Relaxed structures from a DFT study of one CO2 molecule in organosilicate glass (SiCOH) with one methyl group to three Si (modelled as Si30C10O55H30)

They can include metastable forms, forms that only their symmetry keeps from distorting, and reference structures, such as a clean host or a free molecule. Many lattices were held, and may come from another functional. Learned potentials proposed many of the starting structures, and made any amorphous part.

A cell of the film with one added CO2 (11 C, 30 H, 57 O and 30 Si atoms), relaxed in r2SCAN+rVV10:
128
Lattice="11.9381 -0.1924 -0.2767 -0.1928 12.2302 -0.2485 -0.2786 -0.251 11.684" pbc="T T T"
Si 3.561 7.651 -0.19
C 9.129 9.721 -0.219
O 3.02 9.175 -0.078
O 5.823 3.069 0.011
O 1.306 11.133 0.005
O 3.386 4.149 0.08
O 0.791 4.546 0.089
O 2.403 6.601 0.202
Si 7.424 10.205 0.244
Si 4.255 2.801 0.321
H 0.026 1.554 0.386
Si 2.201 5.064 0.713
O 10.354 5.053 0.712
H 9.769 9.759 0.665
O 7.76 4.654 0.822
O 4.826 7.397 0.764
O 7.4 11.632 1.047
H 1.511 2.023 1.218
C 0.61 1.41 1.299
O 6.805 9.094 1.259
Si 0.873 11.894 1.365
H 11.737 7.672 1.59
H 9.493 2.159 1.677
Si 9.135 4.6 1.688
O 11.577 10.846 1.728
O 4.145 2.452 1.924
Si 5.786 8.016 1.883
H 0.034 1.796 2.145
H 1.437 8.418 2.261
C 9.457 2.953 2.432
O 6.617 6.812 2.535
O 2.071 11.855 2.494
Si 6.854 -0.136 2.648
O 6.479 1.425 2.569
C 2.179 4.979 2.551
C 0.417 8.319 2.65
O 5.277 11.268 2.635
H 2.044 3.949 2.897
O 8.972 5.701 2.885
Si 11.677 9.742 2.924
H 10.411 2.961 2.969
H 3.12 5.355 2.971
H 1.362 5.581 2.958
O 4.861 8.696 3.031
Si 5.233 2.307 3.1
H 8.671 2.69 3.147
O 5.843 3.743 3.543
H 0.456 7.634 3.505
O 10.162 9.578 3.461
Si 7.765 6.496 3.613
Si 4.85 10.144 3.731
O 7.612 11.838 3.692
Si 2.092 11.394 4.054
O 8.324 7.857 4.255
O 3.382 10.447 4.304
O 4.569 1.646 4.421
O 0.719 10.588 4.355
Si 9.393 8.961 4.729
O 7.098 5.643 4.819
O 5.961 10.185 4.923
Si 6.237 4.3 5.01
Si 7.318 11.075 5.09
O 0.262 2.9 5.229
H 10.224 5.163 5.236
O 2.413 0.441 5.308
O 8.581 10.152 5.461
Si 3.725 1.28 5.75
O 10.475 8.326 5.726
O 7.171 3.183 5.775
O 4.857 4.599 5.823
C 10.122 5.515 6.268
C 0.237 2.64 6.369
O 7.275 -0.099 6.535
O 3.279 2.62 6.548
H 9.057 5.646 6.485
O 0.697 7.066 6.468
Si 11.042 7.073 6.571
O 4.643 0.362 6.717
Si 3.722 4.138 6.897
H 10.492 4.728 6.937
O 2.379 5.048 6.876
H 7.413 9 7.282
Si 7.393 3.052 7.385
Si 1.865 6.49 7.433
Si 6.058 0.371 7.502
O 0.199 2.386 7.509
O 3.162 7.471 7.465
O 6.382 1.898 7.939
O 8.88 2.738 7.944
O 6.988 4.512 7.945
O 10.945 7.5 8.145
O 5.593 6.663 8.29
C 7.623 9.347 8.296
H 2.192 9.683 8.343
H 8.488 10.013 8.253
O 4.392 4.29 8.375
O 5.796 11.618 8.526
Si 4.339 7.659 8.567
O 4.828 9.183 8.566
Si 5.746 5.124 8.768
H 1.198 11.06 8.817
O 1.205 6.408 8.928
H 7.905 8.463 8.877
Si 6.106 10.091 9.02
C 2.033 10.421 9.133
H 2.926 11.047 9.189
H 8.805 0.144 9.426
H 10.542 0.501 9.431
Si 9.168 2.538 9.562
Si -0.031 7.225 9.643
C 9.58 0.776 9.875
H 3.645 1.421 9.895
O 10.343 3.545 10.045
O 3.749 7.166 9.976
O 6.087 4.984 10.337
O 11.089 6.058 10.349
O 7.8 2.933 10.354
O 0.428 8.53 10.473
O 6.16 10.109 10.642
Si 1.562 9.68 10.749
H 9.293 10.132 10.714
H 9.608 0.554 10.947
C 3.428 1.165 10.939
H 2.362 0.943 11.013
Si 10.985 4.618 11.073
H 8.873 8.448 11.071
H 3.991 0.258 11.185
Si 6.735 3.783 11.228

A cell of the film with one added CO2 (11 C, 30 H, 57 O and 30 Si atoms), relaxed in r2SCAN+rVV10:
128
Lattice="11.9381 -0.1924 -0.2767 -0.1928 12.2302 -0.2485 -0.2786 -0.251 11.684" pbc="T T T"
Si 3.572 7.621 -0.219
C 9.127 9.662 -0.204
O 3.001 9.131 -0.084
O 5.808 3.109 -0.006
O 3.316 4.043 0.047
O 1.281 11.078 -0.002
O 2.425 6.539 0.117
H 0.049 1.473 0.204
O 0.752 4.532 0.201
Si 4.266 2.763 0.339
Si 7.434 10.194 0.251
O 10.271 5.101 0.624
Si 2.213 5.036 0.709
H 9.749 9.648 0.693
O 4.81 7.367 0.773
O 7.681 4.736 0.853
H 1.458 2.029 1.111
O 7.449 11.616 1.064
C 0.572 1.391 1.161
O 6.779 9.088 1.247
Si 0.846 11.897 1.321
H 9.445 2.23 1.644
H 11.696 7.706 1.619
Si 9.093 4.671 1.657
O 11.545 10.883 1.716
H -0.075 1.799 1.944
Si 5.757 8.023 1.886
O 4.177 2.48 1.955
H 1.402 8.46 2.256
C 9.439 3.025 2.398
O 6.512 1.434 2.535
C 2.301 5.033 2.547
O 2.042 11.906 2.452
Si 6.877 -0.127 2.641
O 6.583 6.84 2.583
O 5.29 11.289 2.608
C 0.388 8.363 2.662
O 8.983 5.785 2.846
H 10.416 3.035 2.893
H 2.125 4.028 2.946
H 3.287 5.363 2.893
Si 11.657 9.795 2.926
H 1.551 5.707 2.972
O 4.821 8.729 3.008
Si 5.288 2.322 3.107
H 8.685 2.762 3.145
O 5.926 3.746 3.543
H 0.442 7.689 3.526
O 10.145 9.645 3.475
Si 7.774 6.54 3.616
Si 4.836 10.178 3.706
O 7.61 11.865 3.705
Si 2.082 11.455 4.017
O 8.322 7.905 4.255
O 3.37 10.505 4.266
O 0.713 10.652 4.337
O 4.641 1.662 4.439
Si 9.384 9.011 4.74
O 7.168 5.65 4.825
O 5.941 10.209 4.905
Si 6.301 4.31 5.013
H 10.251 5.252 5.128
Si 7.295 11.101 5.097
O 2.424 0.511 5.253
O 8.557 10.184 5.481
Si 3.734 1.324 5.738
O 10.475 8.375 5.726
O 7.226 3.198 5.796
O 4.912 4.616 5.798
C 10.194 5.539 6.183
O 0.734 7.155 6.424
O 7.235 -0.074 6.538
O 3.288 2.674 6.516
H 9.138 5.619 6.461
Si 11.074 7.111 6.531
O 4.608 0.4 6.744
H 10.631 4.727 6.777
O 2.439 5.146 6.766
Si 3.744 4.193 6.852
H 7.452 9.067 7.298
Si 7.409 3.067 7.409
Si 1.907 6.558 7.371
O 3.2 7.542 7.437
Si 6.032 0.406 7.514
O 6.37 1.931 7.95
O 8.879 2.722 7.998
O 7.008 4.532 7.963
O 10.96 7.491 8.115
O 4.395 4.347 8.339
O 5.626 6.704 8.251
C 7.65 9.416 8.314
H 2.188 9.619 8.342
H 8.507 10.092 8.277
Si 4.373 7.699 8.545
O 5.785 11.663 8.546
O 4.856 9.223 8.569
Si 5.751 5.166 8.746
H 1.141 10.965 8.795
O 1.255 6.448 8.865
H 7.938 8.534 8.894
O 1.388 3.449 8.958
Si 6.121 10.138 9.032
C 0.975 2.365 9.08
C 1.993 10.357 9.124
O 0.565 1.276 9.197
H 2.863 11.013 9.188
H 10.191 0.275 9.472
Si 9.129 2.506 9.62
Si -0.013 7.187 9.598
H 8.427 0.2 9.672
C 9.338 0.721 9.99
H 3.703 1.283 9.958
O 3.799 7.183 9.954
O 10.405 3.4 10.09
O 11.119 5.947 10.236
O 6.05 5.042 10.327
O 7.808 3.047 10.393
O 0.401 8.466 10.494
Si 1.533 9.623 10.745
O 6.175 10.148 10.653
H 9.329 10.08 10.76
C 3.527 1.051 11.016
H 9.449 0.551 11.066
H 2.489 0.733 11.126
Si 10.979 4.572 11.061
H 8.841 8.402 11.055
Si 6.698 3.859 11.238
H 4.173 0.202 11.272

A cell of the film with one added CO2 (11 C, 30 H, 57 O and 30 Si atoms), relaxed in r2SCAN+rVV10:
128
Lattice="11.9381 -0.1924 -0.2767 -0.1928 12.2302 -0.2485 -0.2786 -0.251 11.684" pbc="T T T"
C 9.217 9.808 -0.321
Si 3.597 7.646 -0.141
O 5.827 3.048 0.005
O 3.036 9.166 -0.038
O 1.303 11.112 0
O 3.382 4.11 0.078
O 0.808 4.586 0.067
H 0.007 1.48 0.229
Si 7.526 10.283 0.196
Si 4.263 2.77 0.322
O 2.496 6.585 0.364
H 9.898 9.86 0.531
O 10.347 4.995 0.72
O 4.96 7.466 0.689
Si 2.217 5.025 0.751
O 7.739 4.644 0.868
O 7.504 11.72 0.991
H 1.417 2.038 1.13
C 0.535 1.394 1.182
O 6.947 9.16 1.229
Si 0.846 11.906 1.33
H 11.743 7.673 1.582
H 11.828 1.598 1.695
Si 9.125 4.615 1.721
O 11.577 10.848 1.726
H 9.453 2.173 1.821
Si 5.881 8.111 1.826
O 4.166 2.432 1.927
H 1.452 8.412 2.229
O 6.564 1.532 2.535
C 9.455 3.002 2.538
O 5.348 11.398 2.522
O 2.047 11.943 2.452
Si 6.948 -0.029 2.582
C 2.13 4.798 2.572
O 6.64 6.917 2.576
C 0.437 8.317 2.632
H 1.864 3.765 2.82
O 8.986 5.771 2.868
O 4.902 8.845 2.89
H 10.436 3.03 3.026
H 3.092 5.021 3.044
H 1.383 5.464 3.015
Si 5.269 2.331 3.094
Si -0.229 9.932 3.193
H 8.706 2.779 3.301
H 0.493 7.631 3.486
O 10.204 9.576 3.479
O 5.807 3.786 3.561
Si 7.791 6.55 3.635
Si 4.907 10.282 3.613
O 7.691 11.937 3.637
Si 2.111 11.451 4.001
O 3.437 10.541 4.201
O 8.365 7.88 4.322
O 0.776 10.595 4.321
O 4.64 1.624 4.409
O 3.136 7.083 4.567
O 7.129 5.647 4.804
Si 9.42 9.011 4.76
O 6.003 10.313 4.811
Si 6.235 4.333 5.023
Si 7.364 11.174 5.03
C 4.144 7.406 5.062
H 10.101 5.294 5.248
O 2.432 0.485 5.266
O 8.601 10.232 5.432
O 5.154 7.725 5.555
Si 3.752 1.298 5.725
O 7.149 3.206 5.793
O 4.864 4.669 5.845
O 10.488 8.417 5.799
C 10.047 5.604 6.297
O 7.29 -0.019 6.486
O 3.319 2.647 6.508
O 0.659 7.07 6.516
H 8.995 5.743 6.563
Si 11.013 7.128 6.619
O 4.642 0.373 6.711
Si 3.726 4.158 6.904
H 10.436 4.78 6.907
O 2.382 5.062 6.904
H 7.309 8.95 7.212
Si 7.38 3.067 7.403
Si 6.067 0.385 7.476
Si 1.821 6.478 7.474
O 3.103 7.484 7.53
O 6.378 1.904 7.957
O 8.869 2.755 7.958
O 6.977 4.525 7.975
O 10.932 7.543 8.198
C 7.571 9.284 8.221
H 8.451 9.929 8.15
O 5.553 6.661 8.343
O 4.389 4.274 8.389
H 2.162 9.627 8.354
O 5.816 11.591 8.466
Si 4.297 7.651 8.621
O 4.79 9.174 8.652
Si 5.728 5.12 8.801
H 7.851 8.389 8.787
H 1.145 10.982 8.839
O 1.15 6.361 8.963
Si 6.107 10.075 9
C 2.001 10.365 9.142
H 2.88 11.012 9.179
H 8.704 0.161 9.436
H 10.454 0.439 9.418
Si 9.16 2.537 9.572
Si -0.062 7.209 9.682
C 9.511 0.76 9.874
H 3.662 1.372 9.905
O 3.671 7.123 10.002
O 10.372 3.502 10.05
O 7.816 2.964 10.382
O 6.074 4.982 10.37
O 11.023 6.048 10.365
O 0.442 8.474 10.545
O 6.231 10.161 10.617
H 9.341 10.208 10.581
Si 1.567 9.64 10.776
H 9.542 0.537 10.945
H 2.385 0.886 11.028
C 3.448 1.121 10.95
H 8.946 8.53 10.982
Si 10.978 4.6 11.078
H 4.021 0.222 11.203
Si 6.732 3.784 11.256

A cell of the film with one added CO2 (11 C, 30 H, 57 O and 30 Si atoms), relaxed in r2SCAN+rVV10:
128
Lattice="11.9381 -0.1924 -0.2767 -0.1928 12.2302 -0.2485 -0.2786 -0.251 11.684" pbc="T T T"
C 9.184 9.833 -0.244
O 0.88 4.491 -0.085
Si 3.59 7.588 -0.058
H 11.845 1.263 0.004
O 3.462 3.995 0.006
O 5.933 3.002 0.105
O 2.975 9.082 0.105
O 1.214 11.028 0.164
Si 4.363 2.677 0.317
Si 7.476 10.254 0.27
O 2.531 6.464 0.409
H 9.857 10.015 0.596
H 1.533 1.973 0.694
Si 2.267 4.875 0.673
O 7.889 4.611 0.808
O 10.504 4.855 0.801
O 4.948 7.413 0.772
H 11.673 8.574 0.819
C 0.65 1.465 1.082
O 7.447 11.677 1.082
O 6.914 9.12 1.291
Si 0.826 11.998 1.404
Si 9.219 4.495 1.738
H 9.492 2.036 1.773
H 0.251 2.065 1.905
O 4.195 2.319 1.91
Si 5.901 8.024 1.9
O 11.448 11.177 1.872
H 1.152 8.407 2.071
C 0.074 8.595 2.12
H 11.507 7.498 2.187
C 9.466 2.847 2.511
C 2.107 4.476 2.459
O 6.748 6.815 2.518
O 2.026 11.969 2.526
H 2.189 3.396 2.6
O 5.32 11.256 2.639
Si 6.902 -0.144 2.701
O 6.534 1.419 2.698
H 1.123 4.777 2.82
O 9.034 5.604 2.925
Si 11.568 9.875 2.858
O 4.965 8.678 3.049
Si 5.226 2.256 3.144
H 10.415 2.838 3.058
H 2.888 4.95 3.063
H 8.668 2.62 3.224
O 5.753 3.728 3.575
Si 7.84 6.439 3.632
O 10.131 9.647 3.552
Si 4.871 10.132 3.727
O 7.653 11.771 3.736
Si 2.081 11.371 4.041
O 0.113 6.27 4.149
C 1.181 6.744 4.235
O 3.378 10.424 4.226
O 2.252 7.204 4.271
O 8.434 7.77 4.306
O 0.746 10.48 4.275
O 4.518 1.596 4.441
O 7.086 5.609 4.805
Si 9.41 8.947 4.805
Si 6.187 4.295 5.028
O 5.924 10.198 4.968
Si 7.307 11.042 5.141
H 10.084 5.249 5.339
O 2.395 0.365 5.363
O 8.524 10.077 5.546
Si 3.689 1.245 5.786
O 7.109 3.166 5.792
O 10.505 8.367 5.825
O 4.823 4.617 5.864
C 10.046 5.566 6.384
O 7.269 -0.107 6.564
O 3.262 2.605 6.563
H 8.999 5.713 6.669
O 0.671 7.087 6.655
Si 11.004 7.097 6.692
O 4.627 0.348 6.756
Si 3.696 4.122 6.936
H 10.438 4.749 7
O 2.355 5.04 6.956
Si 7.367 3.035 7.396
H 7.363 8.906 7.353
Si 6.046 0.351 7.53
Si 1.843 6.459 7.575
O 3.132 7.445 7.592
O 8.868 2.727 7.923
O 6.375 1.876 7.974
O 6.967 4.492 7.973
O 10.903 7.504 8.272
H 8.468 9.934 8.271
O 4.379 4.249 8.414
O 5.566 6.631 8.404
C 7.594 9.284 8.352
H 2.193 9.619 8.523
O 5.788 11.582 8.543
Si 4.314 7.627 8.686
O 4.81 9.148 8.686
Si 5.73 5.077 8.824
H 7.873 8.416 8.96
H 1.232 11.018 8.997
O 1.162 6.343 9.059
Si 6.098 10.069 9.076
H 8.825 0.114 9.314
C 2.049 10.358 9.315
H 10.56 0.457 9.385
H 2.958 10.957 9.376
Si 9.178 2.5 9.531
Si -0.074 7.183 9.749
C 9.587 0.73 9.805
H 3.795 1.298 9.876
O 10.349 3.502 10.03
O 3.687 7.135 10.079
O 7.82 2.874 10.342
O 6.092 4.908 10.386
O 11.027 6.021 10.446
O 0.415 8.465 10.589
H 9.26 10.19 10.604
O 6.177 10.145 10.696
H 9.577 0.481 10.871
C 3.643 1.013 10.924
Si 1.541 9.604 10.914
H 2.61 0.678 11.032
H 4.306 0.168 11.14
Si 11.025 4.534 11.081
H 8.987 8.528 11.153
Si 6.802 3.73 11.258

A cell of the film with one added CO2 (11 C, 30 H, 57 O and 30 Si atoms), relaxed in r2SCAN+rVV10:
128
Lattice="11.9381 -0.1924 -0.2767 -0.1928 12.2302 -0.2485 -0.2786 -0.251 11.684" pbc="T T T"
C 9.172 9.829 -0.253
Si 3.604 7.762 -0.232
O 3.059 9.285 -0.127
O 1.356 11.25 -0.052
O 5.862 3.188 -0.027
O 3.422 4.255 0.034
O 0.83 4.652 0.072
O 2.446 6.71 0.156
Si 7.469 10.321 0.207
Si 4.297 2.913 0.287
H -0.013 1.621 0.386
H 9.812 9.86 0.632
Si 2.247 5.176 0.675
O 10.383 5.164 0.665
O 4.863 7.511 0.732
O 7.787 4.779 0.797
O 7.449 11.749 1.011
H 1.49 2.129 1.16
O 6.842 9.212 1.22
C 0.609 1.493 1.275
Si 0.914 11.985 1.318
H 9.521 2.283 1.667
Si 9.168 4.726 1.653
O 11.64 10.902 1.673
Si 5.823 8.136 1.847
O 4.188 2.578 1.894
H -0.152 7.915 1.914
H 0.053 1.858 2.145
H 1.488 8.488 2.272
C 9.49 3.086 2.412
O 2.116 11.96 2.446
O 6.521 1.544 2.523
C 2.244 5.098 2.514
O 6.655 6.937 2.507
Si 6.899 -0.015 2.607
O 5.323 11.387 2.596
C 0.473 8.397 2.675
O 9.018 5.842 2.839
H 10.449 3.093 2.942
H 2.108 4.068 2.86
H 3.191 5.468 2.924
H 1.436 5.709 2.927
O 4.899 8.818 2.993
Si 5.281 2.427 3.065
H 8.713 2.829 3.138
Si -0.206 10.028 3.175
O 10.214 9.696 3.435
O 5.897 3.858 3.51
Si 7.81 6.624 3.578
H 0.524 7.742 3.553
Si 4.897 10.266 3.694
O 7.654 11.965 3.654
Si 2.141 11.514 4.01
O 8.362 7.987 4.226
O 3.431 10.572 4.271
O 0.768 10.709 4.322
O 4.618 1.761 4.383
O 11.047 0.788 4.723
Si 9.436 9.085 4.7
O 7.156 5.758 4.782
O 6.011 10.302 4.884
Si 6.292 4.418 4.977
H 10.24 5.337 5.145
Si 7.361 11.202 5.051
O 2.452 0.569 5.255
O 8.635 10.291 5.421
Si 3.764 1.404 5.711
O 7.225 3.301 5.744
O 10.513 8.453 5.703
C 11.281 0.365 5.788
O 4.913 4.722 5.786
C 10.178 5.635 6.196
O 0.746 7.202 6.43
O 7.314 0.026 6.496
O 3.328 2.745 6.505
H 9.121 5.742 6.462
Si 11.088 7.192 6.532
O 4.678 0.481 6.679
H 10.589 4.819 6.802
O 2.439 5.186 6.826
O 11.503 -0.049 6.858
Si 3.77 4.263 6.854
H 7.46 9.128 7.241
Si 7.439 3.166 7.354
Si 1.915 6.619 7.39
O 3.209 7.603 7.429
Si 6.094 0.492 7.464
O 6.419 2.018 7.903
O 8.922 2.838 7.921
O 7.039 4.627 7.917
O 10.981 7.598 8.11
O 5.641 6.78 8.246
H 8.535 10.148 8.206
O 4.439 4.409 8.335
C 7.673 9.478 8.254
H 2.237 9.779 8.292
Si 4.389 7.777 8.529
O 4.88 9.3 8.534
O 5.836 11.738 8.486
Si 5.791 5.242 8.731
H 7.963 8.595 8.834
H 1.219 11.142 8.752
O 1.255 6.525 8.885
Si 6.154 10.213 8.983
C 2.063 10.52 9.076
H 2.946 11.16 9.132
H 8.791 0.258 9.413
H 10.534 0.565 9.444
Si 9.202 2.641 9.542
Si 0.012 7.329 9.604
C 9.575 0.874 9.87
H 3.689 1.513 9.872
O 3.803 7.275 9.938
O 10.398 3.629 10.016
O 7.842 3.066 10.328
O 6.125 5.108 10.302
O 11.138 6.15 10.303
O 0.464 8.635 10.437
O 6.21 10.233 10.604
Si 1.601 9.787 10.697
H 9.341 10.239 10.683
H 9.576 0.661 10.944
C 3.475 1.265 10.918
H 2.411 1.036 10.997
Si 11.027 4.718 11.038
H 8.911 8.557 11.034
H 4.044 0.362 11.169
Si 6.77 3.91 11.197

A cell of the film (10 C, 30 H, 55 O and 30 Si atoms), relaxed in r2SCAN+rVV10:
125
Lattice="11.9381 -0.1924 -0.2767 -0.1928 12.2302 -0.2485 -0.2786 -0.251 11.684" pbc="T T T"
Si 3.564 7.658 -0.2
C 9.132 9.712 -0.22
O 3.014 9.179 -0.079
O 5.814 3.084 0.009
O 1.294 11.132 -0.011
O 3.365 4.133 0.07
O 0.778 4.557 0.125
O 2.408 6.6 0.176
Si 7.429 10.209 0.239
H 0.058 1.555 0.33
Si 4.252 2.8 0.329
Si 2.205 5.072 0.712
O 10.331 5.083 0.697
H 9.764 9.728 0.669
O 7.737 4.681 0.83
O 4.823 7.403 0.761
O 7.412 11.636 1.043
H 1.504 2.033 1.222
C 0.605 1.414 1.265
O 6.803 9.1 1.251
Si 0.867 11.899 1.346
H 11.7 7.675 1.606
H 9.51 2.191 1.663
Si 9.12 4.628 1.681
O 11.568 10.861 1.717
O 4.149 2.472 1.937
Si 5.782 8.026 1.879
H -0.011 1.796 2.085
H 1.409 8.43 2.223
C 9.45 2.98 2.421
O 6.611 6.825 2.54
O 2.067 11.866 2.472
Si 6.859 -0.127 2.638
O 6.485 1.434 2.552
C 2.224 5.016 2.551
C 0.401 8.333 2.642
O 5.28 11.279 2.621
H 2.086 3.991 2.912
H 3.18 5.383 2.942
O 8.972 5.728 2.88
Si 11.671 9.761 2.917
H 10.395 2.996 2.975
H 1.427 5.638 2.969
O 4.858 8.71 3.023
Si 5.249 2.319 3.102
H 8.656 2.703 3.121
O 5.869 3.751 3.542
H 0.465 7.659 3.505
O 10.157 9.602 3.459
Si 7.764 6.517 3.614
Si 4.85 10.159 3.72
O 7.613 11.852 3.686
Si 2.093 11.412 4.036
O 8.321 7.881 4.252
O 3.381 10.463 4.288
O 0.721 10.605 4.34
O 4.596 1.656 4.427
Si 9.391 8.984 4.728
O 7.11 5.658 4.821
O 5.959 10.201 4.913
Si 6.254 4.311 5.011
Si 7.314 11.093 5.085
H 10.187 5.231 5.179
O 2.422 0.464 5.277
O 8.577 10.171 5.461
Si 3.728 1.295 5.745
O 10.474 8.347 5.722
O 7.191 3.199 5.779
O 4.872 4.61 5.816
C 10.132 5.533 6.23
O 7.266 -0.08 6.527
O 3.289 2.637 6.538
H 9.077 5.649 6.499
O 0.705 7.096 6.453
Si 11.047 7.088 6.554
O 4.632 0.372 6.721
H 10.54 4.718 6.837
O 2.399 5.081 6.847
Si 3.727 4.155 6.883
H 7.43 9.023 7.277
Si 7.397 3.063 7.39
Si 1.874 6.513 7.412
Si 6.052 0.386 7.499
O 3.166 7.501 7.455
O 6.377 1.913 7.936
O 8.877 2.742 7.964
O 6.991 4.522 7.953
O 10.945 7.498 8.133
O 5.596 6.677 8.279
C 7.634 9.365 8.294
H 2.204 9.691 8.335
H 8.502 10.028 8.258
O 4.39 4.307 8.366
O 5.802 11.635 8.525
Si 4.345 7.678 8.556
O 4.84 9.2 8.557
Si 5.742 5.138 8.763
H 1.212 11.069 8.812
O 1.214 6.416 8.907
H 7.911 8.477 8.873
Si 6.115 10.107 9.015
C 2.043 10.425 9.128
H 2.937 11.047 9.193
H 8.745 0.157 9.477
H 10.489 0.472 9.466
Si 9.156 2.544 9.582
Si -0.025 7.224 9.626
C 9.537 0.778 9.911
H 3.666 1.383 9.92
O 3.758 7.187 9.967
O 10.353 3.53 10.061
O 6.072 5.004 10.335
O 11.101 6.05 10.329
O 7.794 2.962 10.369
O 0.43 8.529 10.458
O 6.167 10.121 10.637
Si 1.561 9.68 10.739
H 9.31 10.13 10.728
H 9.569 0.569 10.986
H 2.378 0.913 11.037
C 3.443 1.143 10.966
Si 10.982 4.625 11.076
H 8.867 8.446 11.054
H 4.011 0.243 11.229
Si 6.719 3.808 11.232

A cell of the film with one added CO2 (11 C, 30 H, 57 O and 30 Si atoms), relaxed in r2SCAN+rVV10:
128
Lattice="12.0068 0.1741 -0.2064 0.1736 11.9403 -0.0098 -0.2065 -0.0116 12.2432" pbc="T T T"
O 8.948 1.914 -0.053
C 11.234 0.224 0.123
H 2.796 0.524 0.057
H 2.755 9.46 0.063
O 8.8 8.638 0.179
O 8.713 11.261 0.242
H 11.885 1.074 0.345
O 6.797 3.435 0.254
Si 8.397 3.366 0.404
O 6.498 9.936 0.357
Si 3.119 4.96 0.488
Si 9.511 0.557 0.642
H 11.807 11.279 0.62
Si 8.045 9.914 0.826
Si 5.029 9.554 0.919
O 3.477 6.303 1.302
O 2.491 3.894 1.534
O 5.232 8.168 1.744
O 8.821 3.647 1.924
O 4.593 10.672 2.03
O 9.409 0.728 2.263
H 1.644 0.943 2.284
O 4.389 2.267 2.316
Si 4.449 6.937 2.413
O 8.205 9.826 2.438
O 6.813 1.227 2.745
Si 2.957 2.947 2.76
O 5.553 5.865 2.899
H 11.561 9.057 2.994
C 1.675 1.676 3.097
H 0.678 2.115 3.195
Si 8.302 1.007 3.399
Si 5.387 1.608 3.408
Si 8.875 3.835 3.53
H 11.291 4.213 3.462
H 0.504 10.336 3.572
Si 4.788 10.727 3.638
H 10.406 5.713 3.735
O 3.567 7.432 3.672
C 11.749 9.823 3.754
H 10.828 10.395 3.897
H 1.905 1.142 4.025
O 7.58 4.661 3.992
C 10.443 4.65 3.999
Si 7.802 10.167 3.966
O 4.636 0.334 4.062
O 3.289 3.816 4.121
O 6.191 10.056 4.103
O 8.723 2.34 4.205
Si 6.377 5.659 4.279
O 8.36 11.647 4.349
O 3.568 9.982 4.381
O 5.573 2.626 4.655
O 6.987 7.043 4.799
H 11.087 2.092 4.888
Si 3.327 8.456 4.896
H 11.863 0.509 5.033
O 8.462 9.15 5.029
H 10.638 4.583 5.071
Si 4.494 3.708 5.218
O 5.323 5.086 5.383
O 1.819 8.314 5.408
Si 0.311 8.894 5.533
C 11.252 1.248 5.557
O 11.404 7.788 5.739
H 10.284 0.787 5.775
Si 7.815 7.916 5.866
O 4.346 8.135 6.092
O 9.01 7.093 6.564
O 3.93 3.27 6.659
O 0.284 10.014 6.723
O 8.288 3.882 6.783
Si 10.584 7.073 6.923
O 1.559 2.196 6.958
C 8.136 2.74 6.988
O 6.801 8.421 7.006
O 3.694 0.644 7.089
O 11.049 5.527 7.106
O 7.985 1.604 7.213
Si 0.088 1.587 7.3
Si 3.099 2.125 7.433
Si 5.23 8.628 7.36
O 5.037 10.235 7.594
O 11.277 2.951 7.863
O 2.498 10.543 8.078
Si 0.884 10.639 8.087
Si 3.937 11.297 8.073
O 0.262 0.257 8.261
Si 11.18 4.486 8.349
O 10.842 7.888 8.298
H 4.778 6.569 8.55
H 8.257 9.258 8.697
C 4.712 7.631 8.81
O 3.214 2.345 9.034
H 5.345 4.3 9.034
H 3.666 7.846 9.058
O 9.876 4.661 9.308
O 0.351 9.76 9.339
O 0.487 4.74 9.423
H 6.963 3.735 9.473
Si 11.66 8.537 9.541
O 4.273 11.868 9.56
H 5.324 7.802 9.699
C 8.031 9.462 9.745
C 6.095 4.301 9.832
H 6.954 9.344 9.888
H 8.267 10.511 9.949
H 6.423 5.33 10.004
O 0.764 7.278 10.239
Si 3.655 1.348 10.267
O 8.863 6.808 10.53
Si 9.674 5.426 10.731
Si 0.574 5.729 10.715
O 10.604 8.809 10.729
H 1.446 0.52 10.94
Si 9.021 8.399 10.863
O 4.918 2.008 11.03
H 3.629 10.191 11.11
O 11.167 5.757 11.306
H 3.624 8.435 11.347
H 11.243 11.964 11.279
C 2.256 1.077 11.422
Si 5.436 3.517 11.361
O 1.798 5.304 11.635
O 8.869 4.482 11.726
H 1.848 2.032 11.77
C 3.547 9.398 11.858
O 4.203 4.374 11.979
